Relaxed point defects in ZnAlSP (Pca21)

Each is one defect in a periodic cell, named by the atoms that it adds and removes. Nearby atoms may have rearranged, and its site needn't be the most stable one. Unless it was free, the lattice is the bulk crystal's, which may come from another functional.

Be in place of one Al atom (Al15BeP16S16Zn16, charge +1), loosely relaxed in r2SCAN:
64
Lattice="-6.6458 -7.6477 6.3066 6.6458 -7.6477 6.3066 -6.6458 7.6477 6.3066" pbc="T T T"
S 0.521 -2.885 2.405
Al -0.488 -0.919 3.091
P -0.577 -0.964 5.443
P -3.903 0.925 5.48
S -0.523 -4.788 5.555
S -3.879 -2.873 5.57
Al 0.528 -6.722 6.301
Zn 0.583 -2.771 6.332
Al -2.763 -0.942 6.294
Al -6.112 0.972 6.277
Zn -6.001 4.856 6.341
Be -6.253 -6.418 6.448
Zn 3.901 -4.825 6.351
Zn -6.16 -2.776 6.376
Zn -2.704 2.703 6.368
Zn -2.551 -4.433 6.54
P -2.757 -8.613 8.615
P 3.934 -8.627 8.649
P -6.086 -6.654 8.557
P 0.588 -6.682 8.643
P -6.055 0.96 8.627
S 0.523 -10.508 8.728
S 3.862 -4.79 8.718
S 0.541 -2.883 8.706
S -6.113 -2.846 8.749
P -2.693 -0.971 8.667
S -2.777 2.872 8.736
S -2.788 -4.766 8.772
Al -0.55 -8.585 9.427
Al -3.911 -6.722 9.386
Al 2.8 -6.7 9.433
Al -7.207 -0.924 9.422
Al -0.442 -0.902 9.378
Al -3.842 0.945 9.404
Zn -3.875 -10.456 9.488
Zn 2.772 -10.482 9.463
Zn -7.175 -4.85 9.491
Zn -0.513 -4.842 9.544
Zn -3.882 -2.765 9.523
Zn -7.21 2.788 9.457
P -3.903 -6.675 11.745
P 0.056 -0.722 11.702
P -11.213 0.418 11.69
P -0.587 -8.575 11.776
P -7.327 -0.904 11.778
P -3.89 0.989 11.764
S -0.518 -12.407 11.919
S -3.845 -10.525 11.863
S -7.143 -4.736 11.851
S -0.543 -4.714 11.916
S -10.436 -3.045 11.859
S -3.799 -2.821 11.913
Al -6.112 -6.681 12.5
Al -2.793 -8.583 12.561
Al -9.555 -1.068 12.588
Zn -2.797 -4.87 12.707
Zn -6.16 -2.739 12.66
Al -2.889 -0.874 12.667
P -6.127 -6.623 14.819
P -2.759 -8.626 14.914
S -2.849 -4.854 15.12
Al -4.004 -6.808 15.698
Zn -3.851 -10.478 15.794
Zn -7.185 -4.836 15.863

Be in place of one Al atom (Al15BeP16S16Zn16, atomic moments summing to 0.6 μB), loosely relaxed in r2SCAN:
64
Lattice="-6.6458 -7.6477 6.3066 6.6458 -7.6477 6.3066 -6.6458 7.6477 6.3066" pbc="T T T"
S 0.536 -2.883 2.413
Al -0.501 -0.928 3.094
P -0.571 -0.953 5.453
P -3.901 0.955 5.475
S -0.572 -4.79 5.571
S -3.857 -2.872 5.562
Al 0.529 -6.696 6.279
Be -6.16 -6.639 6.313
Zn -2.857 -4.887 6.321
Zn 3.918 -4.851 6.334
Zn -6.131 -2.837 6.323
Zn 0.524 -2.803 6.341
Al -2.775 -0.95 6.272
Al -6.115 0.954 6.268
Zn -2.765 2.795 6.343
Zn -6.121 4.903 6.325
P -6.067 -6.698 8.488
P -2.746 -8.606 8.626
P 3.92 -8.602 8.62
P 0.586 -6.691 8.628
P -2.722 -0.961 8.632
P -6.06 0.958 8.622
S 0.536 -10.519 8.722
S -2.805 -4.78 8.708
S 3.868 -4.775 8.72
S -6.108 -2.869 8.72
S 0.528 -2.878 8.727
S -2.773 2.872 8.726
Al -0.537 -8.596 9.43
Al -3.899 -6.706 9.402
Al 2.801 -6.697 9.426
Al -7.182 -0.948 9.42
Al -3.849 0.946 9.42
Zn -3.857 -10.455 9.494
Zn 2.797 -10.449 9.489
Zn -7.14 -4.89 9.459
Zn -0.549 -4.853 9.494
Zn -3.858 -2.799 9.49
Al -0.513 -0.932 9.458
Zn -7.188 2.796 9.491
P -0.588 -8.611 11.782
P -3.92 -6.685 11.76
P -7.253 -0.939 11.776
P -0.475 -0.82 11.808
P -10.697 0.917 11.809
P -3.899 0.971 11.774
S -0.474 -12.502 11.917
S -3.857 -10.534 11.879
S -7.164 -4.766 11.854
S -0.54 -4.753 11.88
S -10.5 -2.894 11.869
S -3.827 -2.839 11.88
Al -2.803 -8.589 12.574
Al -6.115 -6.694 12.577
Zn -2.8 -4.848 12.646
Zn -6.112 -2.783 12.644
Al -9.486 -0.942 12.583
Al -2.733 -0.905 12.577
P -2.746 -8.6 14.932
P -6.075 -6.676 14.92
S -2.801 -4.789 15.039
Zn -3.853 -10.455 15.795
Al -3.887 -6.715 15.764
Zn -7.17 -4.853 15.866

Be in place of one Al atom (Al39BeP40S40Zn40, charge -1), relaxed in r2SCAN:
160
Lattice="0 15.2954 0 6.6458 7.6477 -12.6131 -13.2915 7.6477 -6.3066" pbc="T T T"
P -6.06 16.244 -16.731
P -2.741 14.344 -16.607
P -2.744 21.984 -16.602
P -6.066 23.899 -16.599
S -2.793 18.161 -16.501
S -6.119 20.064 -16.504
S -2.794 25.814 -16.505
S -6.118 27.718 -16.511
Zn -3.871 12.507 -15.755
Al -0.545 14.348 -15.804
Al -7.156 14.39 -15.838
Al -3.91 16.238 -15.835
Zn -7.152 18.034 -15.763
Zn -3.87 20.133 -15.751
Al -7.179 21.986 -15.804
Al -0.54 21.996 -15.802
Al -3.862 23.888 -15.801
Zn -0.556 18.085 -15.737
Zn -0.546 25.735 -15.737
Zn -7.183 25.752 -15.741
P -7.225 14.348 -13.469
P -3.906 16.249 -13.467
S -3.85 12.417 -13.358
P -0.579 14.336 -13.449
P 2.747 16.253 -13.444
S -7.17 18.165 -13.359
S -3.851 20.071 -13.356
P -7.231 21.987 -13.448
P -0.575 21.988 -13.448
P -3.901 23.898 -13.445
P 2.749 23.906 -13.441
S -0.528 10.523 -13.35
S 2.812 12.412 -13.347
S -0.522 18.173 -13.35
S 2.816 20.082 -13.347
S -7.18 25.819 -13.349
Al -9.424 14.349 -12.653
Al 3.869 14.345 -12.651
Al -2.789 14.351 -12.657
Al -6.104 16.24 -12.653
Al 0.54 16.24 -12.65
Al 3.926 22.019 -12.659
Zn -2.776 10.443 -12.576
Zn 3.944 10.427 -12.589
Zn -6.105 12.51 -12.595
Zn 0.562 12.498 -12.587
Zn -9.418 18.089 -12.59
Zn -2.781 18.086 -12.597
Zn 3.875 18.099 -12.581
Zn -6.105 20.143 -12.59
Zn 0.567 20.152 -12.586
Al -9.435 21.999 -12.634
Al -2.78 21.994 -12.648
Al -6.11 23.89 -12.648
Al 0.55 23.892 -12.646
Zn -9.429 25.734 -12.554
P 3.91 6.694 -10.298
P 0.578 8.605 -10.291
P -9.39 14.338 -10.297
P -2.743 14.335 -10.299
P 3.903 14.342 -10.296
P -6.064 16.246 -10.296
P 0.579 16.251 -10.297
P -9.398 21.998 -10.283
P -2.744 21.982 -10.292
P -6.068 23.897 -10.294
S -9.446 10.512 -10.178
S -2.795 10.52 -10.192
S 3.861 10.521 -10.193
S -6.121 12.413 -10.203
S 0.532 12.418 -10.2
S -9.44 18.169 -10.201
S -2.793 18.169 -10.205
S 3.852 18.17 -10.197
S -6.119 20.068 -10.201
S 0.531 20.068 -10.2
Al -3.865 8.591 -9.49
Al 2.794 8.597 -9.504
Al -7.186 14.344 -9.497
Al -0.537 14.345 -9.494
Al -10.51 16.243 -9.496
Al -3.859 16.241 -9.495
Al 2.786 16.244 -9.491
Al -7.195 21.996 -9.489
Al -0.536 21.996 -9.492
Zn -7.2 10.435 -9.414
Zn -0.544 10.446 -9.42
Zn -10.51 12.497 -9.415
Zn -3.873 12.498 -9.427
Zn 2.792 12.491 -9.431
Zn -7.19 18.087 -9.434
Zn -0.544 18.094 -9.426
Zn -3.872 20.142 -9.425
Zn -10.513 20.153 -9.415
Zn 2.787 20.158 -9.43
Al -10.535 23.887 -9.425
P -0.582 6.692 -7.138
P -10.691 8.594 -7.091
P -3.906 8.605 -7.137
P 2.741 8.603 -7.146
P -7.226 14.337 -7.144
P -0.584 14.339 -7.142
P -10.547 16.248 -7.142
P -3.902 16.254 -7.141
P 2.742 16.253 -7.14
P -7.252 21.994 -7.139
S 2.793 4.771 -7.04
S -7.194 10.517 -7.034
S -0.533 10.527 -7.033
S -10.495 12.419 -7.039
S -3.858 12.422 -7.039
S 2.791 12.423 -7.041
S -7.177 18.168 -7.046
S -0.535 18.178 -7.043
S -10.497 20.067 -7.041
S -3.863 20.068 -7.038
Al -9.481 22.037 -6.353
Zn 0.544 4.855 -6.253
Al -2.788 6.7 -6.337
Be -12.76 8.609 -6.331
Al -6.118 8.593 -6.343
Al 0.539 8.596 -6.336
Zn -9.477 10.385 -6.282
Zn -2.784 10.445 -6.259
Zn -12.77 12.43 -6.293
Zn -6.117 12.49 -6.267
Al -9.435 14.34 -6.343
Al -2.784 14.351 -6.327
Al -12.753 16.239 -6.341
Al -6.108 16.241 -6.34
Al 0.535 16.246 -6.336
Zn -9.433 18.098 -6.277
Zn -2.78 18.091 -6.25
Zn -12.769 20.208 -6.297
Zn -6.124 20.156 -6.27
Zn 0.543 12.511 -6.25
P -2.74 6.692 -3.984
P -6.065 8.602 -3.988
P 0.574 8.606 -3.984
P -2.733 14.339 -3.977
P -6.06 16.249 -3.986
P 0.579 16.248 -3.999
S -6.116 4.769 -3.888
S 0.528 4.765 -3.878
S -2.795 10.522 -3.882
S -6.118 12.418 -3.885
S 0.524 12.429 -3.874
S -2.778 18.172 -3.876
Al -0.533 6.695 -3.178
Al -3.862 8.594 -3.183
Al -3.852 16.244 -3.176
Zn -3.863 4.848 -3.116
Zn -0.543 10.453 -3.109
Zn -3.866 12.506 -3.115
Al -0.532 14.37 -3.121
Zn -0.518 2.769 -3.046
P -0.569 6.675 -0.827
P -0.513 14.462 -0.787
S -0.471 2.784 -0.697
S -0.523 10.528 -0.729
